Relaxed surfaces of ZnNTi2 (R-3m)

Miller indices refer to the conventional cell with roughly a = 3.0 Å, c = 19.9 Å. A slab's termination, or an adsorbate's site, needn't be the most stable one. Unless it was free, the lattice is the bulk crystal's, which may come from another functional.

A (1 1 -2 18) slab (12 N, 24 Ti and 12 Zn atoms), relaxed in r2SCAN:
48
Lattice="5.1883 0 0 1.7294 11.1787 0 0 0 24.5475" pbc="T T F"
N 4.556 11.151 7.429
Ti 1.915 1.634 7.541
Ti 5.241 9.274 7.459
Zn 3.507 5.22 7.624
N 1.75 9.836 8.248
Ti 2.56 7.964 8.291
Ti 4.459 0.529 8.423
Zn 0.928 4.176 8.363
Zn 3.575 3.06 9.11
Ti 5.195 6.767 9.101
N 4.307 8.642 9.129
Ti 3.458 10.522 9.089
Ti 2.567 5.56 10.034
Zn 0.927 1.923 10.053
N 1.725 7.459 10.06
Ti 6.021 9.323 10.138
Zn 3.413 0.683 10.945
Ti 5.179 4.378 10.924
N 4.318 6.26 10.929
Ti 3.468 8.148 10.945
Zn 2.62 10.721 11.745
Ti 2.597 3.188 11.788
N 1.726 5.07 11.836
Ti 6.046 6.942 11.858
Ti 5.195 1.995 12.69
N 4.327 3.868 12.712
Ti 3.456 5.749 12.759
Zn 5.162 9.395 12.803
Ti 2.585 0.789 13.602
N 1.735 2.677 13.619
Ti 0.874 4.559 13.623
Zn 2.64 8.255 13.602
Ti 1.762 10.793 14.41
N 4.328 1.478 14.488
Ti 3.486 3.378 14.514
Zn 5.126 7.014 14.494
N 1.746 0.295 15.418
Ti 0.858 2.17 15.446
Zn 2.478 5.877 15.438
Ti 4.325 9.594 15.459
Ti 1.594 8.408 16.125
Zn 5.125 4.761 16.184
Ti 3.493 0.973 16.256
N 6.033 10.28 16.299
Zn 2.546 3.718 16.923
Ti 4.138 7.303 17.007
N 3.226 8.965 17.119
Ti 2.542 10.842 17.089

A (0 1 -1 17) slab (10 N, 20 Ti and 10 Zn atoms), relaxed in r2SCAN with the first 16 atoms held:
40
Lattice="2.9955 0 0 1.4977 16.134 0 0 0 25.1805" pbc="T T F"
Zn 2.995 9.043 10.557
Ti 1.498 13.883 10.767
N 1.498 15.928 11.092
Ti 2.995 1.839 11.416
Zn 1.498 6.679 11.626
Ti 2.995 11.52 11.836
N 2.995 13.565 12.161
Ti 2.995 15.609 12.485
Zn 2.995 4.316 12.695
Ti 1.498 9.156 12.905
N 1.498 11.201 13.23
Ti 1.498 13.246 13.554
Zn 1.498 1.952 13.764
Ti 2.995 6.793 13.975
N 2.995 8.837 14.299
Ti 2.995 10.882 14.623
Ti 1.498 4.903 7.639
Zn 1.498 15.616 7.622
N 1.498 6.854 7.986
Ti 1.498 8.726 8.276
Zn 2.995 13.581 8.5
Ti 2.995 2.454 8.597
N 2.995 4.506 8.946
Ti 2.995 6.549 9.306
Zn 1.498 11.436 9.436
Ti 1.498 0.097 9.687
N 1.498 2.147 9.999
Ti 1.498 4.182 10.327
Zn 1.498 15.666 14.845
Ti 1.498 4.433 15.044
N 1.498 6.479 15.377
Ti 1.498 8.53 15.71
Zn 2.995 13.464 15.901
Ti 2.995 2.055 16.077
N 2.995 4.102 16.426
Zn 1.498 11.454 16.718
Ti 2.995 6.133 16.762
Ti 2.995 16.03 17.155
N 1.498 1.766 17.407
Ti 1.498 3.708 17.74
